Relaxed crystal structures

KGa3 (I-4m2), relaxed in r2SCAN+rVV10:
{"group": "I-4m2", "cell": {"a": 6.194, "c": 14.642}, "sites": [["K", "2a", 0, 0, 0], ["K", "4f", 0, 0.5, 0.1267], ["Ga", "2b", 0, 0, 0.5], ["Ga", "8i", 0.2056, 0, 0.2216], ["Ga", "8i", 0.3057, 0, 0.3925]]}
